Relaxed structures from a DFT study of these cases:
- the reaction Sn(py)* + pyridine(g) → Sn(py)2* (py = pyridine) at a top Sn atom (originally bonded to 6 F) on SnF4(001)
- the reaction Sn(py)2* + 4 F* → Sn vacancy + SnF4(py)2(g) (py = pyridine) at a top Sn atom (originally bonded to 6 F) on SnF4(001)
- the reaction Sn* + 4 F* → Sn vacancy + SnF4(g) at a top Sn atom (originally bonded to 6 F) on SnF4(001)
- the reaction Sn* + 4 F* + 2 pyridine(g) → Sn vacancy + SnF4(py)2(g) (py = pyridine) at a top Sn atom (originally bonded to 6 F) on SnF4(001)
- the etch reaction SnF4(s) + 2 pyridine(g) → SnF4(py)2(g) (py = pyridine) of bulk SnF4 (I4/mmm)
- a top Sn atom (originally bonded to 6 F) carrying 1 py (py = pyridine) on SnF4(001)
- a top Sn atom (originally bonded to 6 F) carrying 2 py (py = pyridine) on SnF4(001)

They can include metastable forms and reference structures, such as a clean host or a free molecule. Learned potentials proposed many of the starting structures, and made any amorphous part.

A slab (C10F120H10N2Sn30), relaxed in r2SCAN+rVV10 with the first 40 atoms held:
172
Lattice="12.8433 0 0 0.0001 12.8432 0 0 0 30" pbc="T T F"
F 6.421 -0.001 6
F 2.568 1.284 6
F 11.558 2.568 6
F 7.705 3.852 6
F 3.853 5.136 6
F 0 6.421 6
F 8.99 7.705 6
F 5.137 8.99 6
F 1.284 10.274 6
F 10.274 11.558 6
Sn 6.421 -0.001 7.871
F 4.495 0.642 7.851
F 10.916 0.641 7.852
Sn 2.568 1.284 7.872
F 0.641 1.926 7.852
F 7.064 1.926 7.851
Sn 11.558 2.568 7.872
F 3.21 3.21 7.852
F 9.632 3.211 7.852
Sn 7.705 3.852 7.872
F 5.779 4.495 7.852
F 12.201 4.494 7.852
Sn 3.852 5.137 7.872
F 1.926 5.779 7.852
F 8.348 5.779 7.852
Sn -0.001 6.421 7.871
F 4.495 7.063 7.851
F 10.916 7.063 7.852
Sn 8.99 7.705 7.872
F 0.642 8.347 7.852
F 7.063 8.348 7.852
Sn 5.137 8.989 7.872
F 3.21 9.632 7.852
F 9.633 9.632 7.852
Sn 1.284 10.274 7.872
F 5.779 10.916 7.852
F 12.201 10.916 7.852
Sn 10.274 11.558 7.872
F 1.927 12.2 7.852
F 8.348 12.2 7.852
F 2.572 1.289 9.763
F 8.972 1.276 9.823
F 5.141 2.559 9.823
F 11.55 2.572 9.761
F 7.698 3.847 9.761
F 1.28 3.865 9.803
F 3.856 5.139 9.761
F 10.283 5.139 9.815
F 0.004 6.423 9.761
F 6.409 6.424 9.813
F 2.583 7.698 9.814
F 8.982 7.704 9.761
F 5.141 8.991 9.761
F 11.553 8.984 9.801
F 1.296 10.271 9.761
F 7.695 10.287 9.835
F 3.874 11.56 9.832
F 10.271 11.558 9.763
F -0.001 12.842 9.781
F 6.421 12.84 9.761
Sn 0.001 0.002 11.671
F 4.526 0.631 11.734
F 10.918 0.65 11.678
Sn 8.987 1.283 11.712
F 0.609 1.94 11.662
F 7.052 1.902 11.749
Sn 5.132 2.568 11.712
F 9.602 3.219 11.699
F 3.219 3.263 11.697
Sn 1.28 3.855 11.692
F 5.773 4.496 11.714
F 12.202 4.521 11.705
Sn 10.272 5.137 11.706
F 1.943 5.776 11.722
F 8.348 5.766 11.679
Sn 6.423 6.419 11.703
F 4.497 7.061 11.74
F 10.915 7.063 11.719
Sn 2.569 7.707 11.704
F 0.638 8.34 11.676
F 7.033 8.352 11.717
Sn 11.563 8.99 11.691
F 3.255 9.617 11.707
F 9.63 9.602 11.686
Sn 7.708 10.27 11.725
F 12.244 10.905 11.671
Sn 3.855 11.558 11.722
F 1.927 12.206 11.681
F 8.315 12.209 11.747
F 5.781 10.908 11.78
F 2.501 1.374 13.526
F 10.367 11.506 13.505
F 12.84 0.021 13.56
F 9.024 1.296 13.599
F 5.101 2.599 13.594
F 11.512 2.648 13.626
F 1.264 3.862 13.579
F 10.232 5.131 13.598
F 6.518 6.379 13.585
F 2.5 7.737 13.587
F 11.577 8.986 13.582
F 7.75 10.217 13.607
F 1.37 10.261 13.642
F 3.821 11.556 13.604
F 0.001 6.432 13.719
F 8.963 7.66 13.698
F 7.633 3.761 13.76
F 3.949 5.393 13.894
F 5.09 8.787 13.916
F 6.41 12.754 14.052
F 4.446 0.722 15.407
Sn 2.581 1.429 15.414
Sn 10.348 11.534 15.393
F 8.455 12.142 15.396
F 10.95 0.643 15.473
F 0.618 2.023 15.505
Sn 11.525 2.599 15.512
Sn 1.395 10.335 15.528
F 12.283 10.913 15.473
F 1.906 12.314 15.512
F 9.565 3.172 15.636
F 3.214 3.338 15.573
Sn 7.626 3.807 15.641
Sn 0.024 6.455 15.605
F 10.904 7.07 15.614
Sn 8.96 7.697 15.582
F 0.707 8.394 15.626
F 9.724 9.598 15.578
F 12.069 4.548 15.667
F 1.796 5.503 15.714
F 8.302 5.742 15.68
F 7.147 8.583 15.727
F 3.355 9.899 15.729
F 5.663 4.138 15.778
Sn 3.894 5.353 15.781
Sn 5.04 8.632 15.795
F 7.114 1.788 15.933
F 5.767 10.797 15.94
F 5.578 6.627 15.976
F 3.382 7.397 15.999
Sn 6.396 12.697 15.951
F 2.466 1.387 17.305
F 10.454 11.56 17.285
F 11.492 2.477 17.396
F 1.323 10.414 17.416
F 7.72 3.789 17.538
F 12.807 6.529 17.484
F 8.995 7.72 17.471
F 3.844 5.065 17.644
F 5.144 8.907 17.669
H 7.147 10.241 17.707
N 5.153 0.297 17.759
H 5.77 2.279 17.834
H 4.417 11.2 17.809
N 7.65 12.252 17.761
H 8.269 1.383 17.946
C 7.697 11.001 18.244
C 5.175 1.517 18.32
C 4.408 12.164 18.302
C 8.321 0.393 18.381
C 8.418 10.696 19.383
C 3.66 12.383 19.443
C 9.056 0.152 19.525
C 4.457 1.795 19.466
H 8.445 9.669 19.722
H 3.054 11.576 19.831
H 4.487 2.797 19.871
C 3.688 0.792 20.038
H 9.596 0.97 19.981
C 9.105 11.707 20.037
H 3.101 0.991 20.926
H 9.686 11.491 20.924

A slab (C10F120H10N2Sn30), relaxed in r2SCAN+rVV10 with the first 40 atoms held:
172
Lattice="12.8433 0 0 0.0001 12.8432 0 0 0 30" pbc="T T F"
F 6.421 -0.001 6
F 2.568 1.284 6
F 11.558 2.568 6
F 7.705 3.852 6
F 3.853 5.136 6
F 0 6.421 6
F 8.99 7.705 6
F 5.137 8.99 6
F 1.284 10.274 6
F 10.274 11.558 6
Sn 6.421 -0.001 7.871
F 4.495 0.642 7.851
F 10.916 0.641 7.852
Sn 2.568 1.284 7.872
F 0.641 1.926 7.852
F 7.064 1.926 7.851
Sn 11.558 2.568 7.872
F 3.21 3.21 7.852
F 9.632 3.211 7.852
Sn 7.705 3.852 7.872
F 5.779 4.495 7.852
F 12.201 4.494 7.852
Sn 3.852 5.137 7.872
F 1.926 5.779 7.852
F 8.348 5.779 7.852
Sn -0.001 6.421 7.871
F 4.495 7.063 7.851
F 10.916 7.063 7.852
Sn 8.99 7.705 7.872
F 0.642 8.347 7.852
F 7.063 8.348 7.852
Sn 5.137 8.989 7.872
F 3.21 9.632 7.852
F 9.633 9.632 7.852
Sn 1.284 10.274 7.872
F 5.779 10.916 7.852
F 12.201 10.916 7.852
Sn 10.274 11.558 7.872
F 1.927 12.2 7.852
F 8.348 12.2 7.852
F 0.012 0.001 9.822
F 2.574 1.281 9.761
F 8.975 1.283 9.815
F 5.138 2.539 9.828
F 11.564 2.564 9.761
F 1.285 3.843 9.821
F 7.707 3.847 9.762
F 3.849 5.126 9.761
F 10.279 5.14 9.805
F -0.001 6.42 9.761
F 6.425 6.43 9.785
F 2.556 7.698 9.805
F 8.993 7.713 9.761
F 5.133 8.995 9.762
F 11.567 8.993 9.813
F 1.282 10.281 9.761
F 7.692 10.289 9.813
F 3.86 11.578 9.842
F 10.267 11.563 9.761
F 6.42 12.842 9.76
Sn 12.841 0.001 11.712
F 10.916 0.637 11.681
Sn 8.993 1.287 11.704
F 0.673 1.915 11.737
F 7.057 1.889 11.747
Sn 5.139 2.567 11.717
F 3.199 3.174 11.718
F 9.661 3.207 11.691
Sn 1.285 3.852 11.71
F 5.786 4.497 11.656
F 12.202 4.493 11.699
Sn 10.277 5.14 11.695
F 1.918 5.781 11.701
F 8.36 5.803 11.679
Sn 6.421 6.419 11.676
F 4.482 7.032 11.679
F 10.928 7.065 11.7
Sn 2.567 7.704 11.696
F 7.06 8.346 11.681
F 0.636 8.352 11.716
Sn 11.556 8.993 11.703
F 3.182 9.632 11.67
F 9.637 9.651 11.68
Sn 7.703 10.274 11.702
F 12.183 10.923 11.709
Sn 3.849 11.556 11.731
F 1.93 12.232 11.738
F 8.304 12.216 11.739
F 4.524 0.629 11.779
F 5.788 10.948 11.753
F 5.083 8.906 13.55
F 12.787 0.001 13.601
F 9.056 1.288 13.588
F 5.168 2.679 13.595
F 1.271 3.868 13.598
F 7.792 3.889 13.56
F 3.813 5.1 13.644
F 10.308 5.154 13.585
F 6.431 6.403 13.564
F 2.547 7.715 13.586
F 9.015 7.739 13.629
F 11.522 9.007 13.595
F 7.733 10.237 13.586
F 3.789 11.448 13.61
F 11.647 2.552 13.694
F 0.006 6.433 13.691
F 1.192 10.326 13.676
F 10.159 11.594 13.693
F 2.801 1.198 13.868
F 6.121 0.086 14.208
Sn 7.786 3.81 15.449
Sn 5.078 8.972 15.439
F 7.379 1.89 15.518
F 5.829 4.461 15.509
Sn 3.875 5.072 15.531
F 8.397 5.771 15.511
F 4.482 7.015 15.502
Sn 8.962 7.703 15.514
F 3.142 9.649 15.536
F 5.962 10.729 15.483
F 10.874 0.658 15.643
Sn 11.7 2.547 15.579
F 9.771 3.284 15.582
Sn 0.025 6.455 15.576
F 10.911 7.092 15.608
F 7.003 8.227 15.559
F 0.598 8.406 15.602
F 9.514 9.675 15.638
Sn 1.216 10.357 15.562
F 12.065 10.894 15.647
Sn 10.142 11.612 15.574
F 0.757 1.891 15.692
F 2.929 3.299 15.668
F 12.294 4.498 15.652
F 1.975 5.873 15.657
F 1.629 12.32 15.675
Sn 2.822 1.205 15.755
F 8.195 12.236 15.86
F 4.842 1.743 16.029
Sn 6.147 0.068 16.108
F 4.095 12.388 16.102
F 7.765 3.969 17.338
F 4.987 8.868 17.33
F 4.006 5.074 17.415
F 8.933 7.744 17.404
F 1.282 10.3 17.446
F 11.574 2.521 17.464
F 12.827 6.477 17.456
F 10.168 11.599 17.473
F 2.651 1.281 17.646
H 7.913 10.734 17.563
H 8.739 0.606 17.733
N 6.779 1.259 17.924
N 6.036 11.541 17.901
C 7.057 10.733 18.221
C 8.06 1.203 18.325
H 4.876 2.013 18.265
H 4.134 12.223 18.377
C 5.895 1.985 18.625
C 4.942 11.57 18.68
C 7.023 9.924 19.34
C 8.503 1.881 19.442
H 7.865 9.275 19.538
H 9.551 1.827 19.703
C 6.276 2.684 19.756
C 4.842 10.779 19.809
C 5.896 9.943 20.146
C 7.597 2.638 20.171
H 5.533 3.271 20.279
H 3.933 10.814 20.393
H 7.921 3.194 21.041
H 5.832 9.304 21.018

A slab (C10F120H10N2Sn30), relaxed in r2SCAN+rVV10 with the first 40 atoms held:
172
Lattice="12.8433 0 0 0.0001 12.8432 0 0 0 30" pbc="T T F"
F 6.421 -0.001 6
F 2.568 1.284 6
F 11.558 2.568 6
F 7.705 3.852 6
F 3.853 5.136 6
F 0 6.421 6
F 8.99 7.705 6
F 5.137 8.99 6
F 1.284 10.274 6
F 10.274 11.558 6
Sn 6.421 -0.001 7.871
F 4.495 0.642 7.851
F 10.916 0.641 7.852
Sn 2.568 1.284 7.872
F 0.641 1.926 7.852
F 7.064 1.926 7.851
Sn 11.558 2.568 7.872
F 3.21 3.21 7.852
F 9.632 3.211 7.852
Sn 7.705 3.852 7.872
F 5.779 4.495 7.852
F 12.201 4.494 7.852
Sn 3.852 5.137 7.872
F 1.926 5.779 7.852
F 8.348 5.779 7.852
Sn -0.001 6.421 7.871
F 4.495 7.063 7.851
F 10.916 7.063 7.852
Sn 8.99 7.705 7.872
F 0.642 8.347 7.852
F 7.063 8.348 7.852
Sn 5.137 8.989 7.872
F 3.21 9.632 7.852
F 9.633 9.632 7.852
Sn 1.284 10.274 7.872
F 5.779 10.916 7.852
F 12.201 10.916 7.852
Sn 10.274 11.558 7.872
F 1.927 12.2 7.852
F 8.348 12.2 7.852
F 0.006 0.003 9.792
F 6.42 -0.001 9.76
F 2.573 1.284 9.762
F 8.973 1.276 9.828
F 5.135 2.545 9.8
F 11.559 2.57 9.761
F 7.701 3.845 9.761
F 1.278 3.854 9.803
F 3.853 5.132 9.761
F 10.265 5.138 9.818
F 0 6.42 9.761
F 6.426 6.44 9.811
F 2.569 7.701 9.817
F 8.987 7.705 9.761
F 5.137 8.997 9.761
F 11.56 8.982 9.805
F 1.29 10.276 9.761
F 7.693 10.288 9.835
F 3.866 11.574 9.845
F 10.27 11.557 9.763
Sn 12.837 -0.001 11.681
F 10.917 0.656 11.67
Sn 8.987 1.284 11.718
F 0.661 1.921 11.714
F 7.052 1.894 11.74
Sn 5.134 2.574 11.688
F 3.198 3.197 11.696
F 9.616 3.217 11.705
Sn 1.279 3.856 11.692
F 5.792 4.502 11.654
F 12.197 4.504 11.693
Sn 10.271 5.136 11.708
F 1.934 5.781 11.704
F 8.34 5.762 11.718
Sn 6.419 6.422 11.702
F 4.494 7.065 11.718
F 10.915 7.059 11.704
Sn 2.567 7.709 11.707
F 0.637 8.337 11.708
F 7.045 8.349 11.713
Sn 11.556 8.989 11.695
F 3.216 9.628 11.69
F 9.624 9.61 11.685
Sn 7.703 10.274 11.725
F 12.229 10.902 11.673
Sn 3.849 11.562 11.735
F 1.93 12.228 11.712
F 4.534 0.633 11.765
F 5.787 10.949 11.769
F 8.3 12.214 11.759
F 10.325 11.511 13.524
F 12.809 0.007 13.564
F 9.031 1.294 13.603
F 5.156 2.711 13.559
F 1.269 3.882 13.578
F 10.271 5.141 13.601
F 6.422 6.39 13.595
F 2.573 7.715 13.598
F 11.541 8.955 13.584
F 7.719 10.224 13.61
F 1.285 10.267 13.648
F 3.801 11.483 13.618
F 11.563 2.623 13.651
F 7.726 3.741 13.743
F 3.861 5.155 13.694
F 0.014 6.42 13.692
F 8.956 7.659 13.654
F 5.137 9.006 13.695
F 2.759 1.221 13.779
F 6.129 0.105 14.275
Sn 10.198 11.579 15.414
F 8.371 12.223 15.439
F 10.969 0.633 15.521
F 0.725 1.91 15.526
Sn 11.671 2.536 15.534
Sn 8.968 7.686 15.538
Sn 1.235 10.345 15.535
F 12.117 10.834 15.509
Sn 7.755 3.778 15.623
F 5.809 4.422 15.641
F 12.262 4.495 15.636
Sn 3.854 5.09 15.578
F 8.35 5.74 15.62
Sn 0.017 6.446 15.577
F 4.512 7.041 15.631
F 10.899 7.044 15.607
F 7.018 8.286 15.64
F 0.617 8.388 15.608
Sn 5.098 9.001 15.579
F 3.174 9.641 15.615
F 9.589 9.61 15.557
F 1.595 12.318 15.588
Sn 2.742 1.228 15.669
F 9.706 3.216 15.669
F 2.854 3.358 15.652
F 1.981 5.918 15.68
F 4.726 1.784 15.815
F 5.937 10.826 15.839
F 7.262 1.833 16.02
F 4.012 12.389 16.113
Sn 6.024 0.112 16.17
F 10.333 11.548 17.309
F 11.617 2.493 17.42
F 8.949 7.737 17.428
F 1.279 10.327 17.421
F 2.432 1.351 17.532
F 7.743 3.911 17.519
F 3.974 5.065 17.466
F 12.813 6.458 17.457
F 5.064 8.954 17.479
H 6.921 10.246 17.677
N 7.412 12.257 17.792
H 5.656 2.817 17.891
H 8.032 1.379 18.059
N 5.181 0.819 18.168
C 7.496 10.984 18.211
C 8.113 0.367 18.432
C 5.171 2.105 18.544
H 4.591 11.716 18.575
C 4.582 12.739 18.935
C 8.273 10.629 19.298
C 8.911 0.073 19.518
H 8.317 9.586 19.58
C 4.556 2.513 19.712
H 9.476 0.871 19.979
H 4.555 3.565 19.961
C 8.991 11.606 19.966
C 3.947 0.235 20.113
C 3.93 1.566 20.506
H 3.454 12.307 20.688
H 9.62 11.349 20.808
H 3.421 1.861 21.415

A molecule (C10F4H10N2Sn), relaxed in r2SCAN+rVV10:
27
C10F4H10N2Sn
Sn 0.008 0.001 -0.007
F -0.846 -1.306 -1.175
F -1.487 -0.129 1.239
F 0.925 1.207 1.22
F 1.438 0.233 -1.311
N 1.068 -1.688 0.98
C 0.871 -2.942 0.551
C 1.508 -4.016 1.147
C 2.365 -3.781 2.213
C 2.562 -2.478 2.649
C 1.894 -1.45 2.008
H 0.187 -3.044 -0.282
H 1.328 -5.016 0.778
H 2.875 -4.604 2.698
H 3.222 -2.253 3.475
H 1.995 -0.409 2.288
N -1.059 1.689 -0.988
C -0.522 2.285 -2.062
C -1.159 3.337 -2.695
C -2.378 3.779 -2.201
C -2.924 3.155 -1.089
C -2.236 2.108 -0.503
H 0.43 1.884 -2.386
H -0.7 3.797 -3.56
H -2.897 4.601 -2.679
H -3.872 3.469 -0.674
H -2.596 1.57 0.365

A molecule (C10F4H10N2Sn), relaxed in r2SCAN+rVV10:
27
C10F4H10N2Sn
Sn -2.143 -0.177 0.038
F -1.954 1.264 -1.272
F -3.29 -1.322 -0.999
F -1.676 -1.564 1.335
F -3.426 0.768 1.116
N -0.563 1.02 1.149
C 0.367 0.43 1.91
C 1.283 1.167 2.639
C 1.223 2.553 2.585
C 0.247 3.156 1.805
C -0.632 2.356 1.096
H 0.335 -0.652 1.928
H 2.023 0.658 3.242
H 1.925 3.155 3.149
H 0.16 4.232 1.743
H -1.413 2.759 0.464
N -0.429 -1.102 -1.132
C -0.279 -2.432 -1.083
C 0.694 -3.078 -1.825
C 1.533 -2.325 -2.634
C 1.367 -0.948 -2.682
C 0.367 -0.369 -1.92
H -0.962 -2.956 -0.428
H 0.786 -4.154 -1.765
H 2.305 -2.805 -3.223
H 1.993 -0.325 -3.306
H 0.16 0.693 -1.931
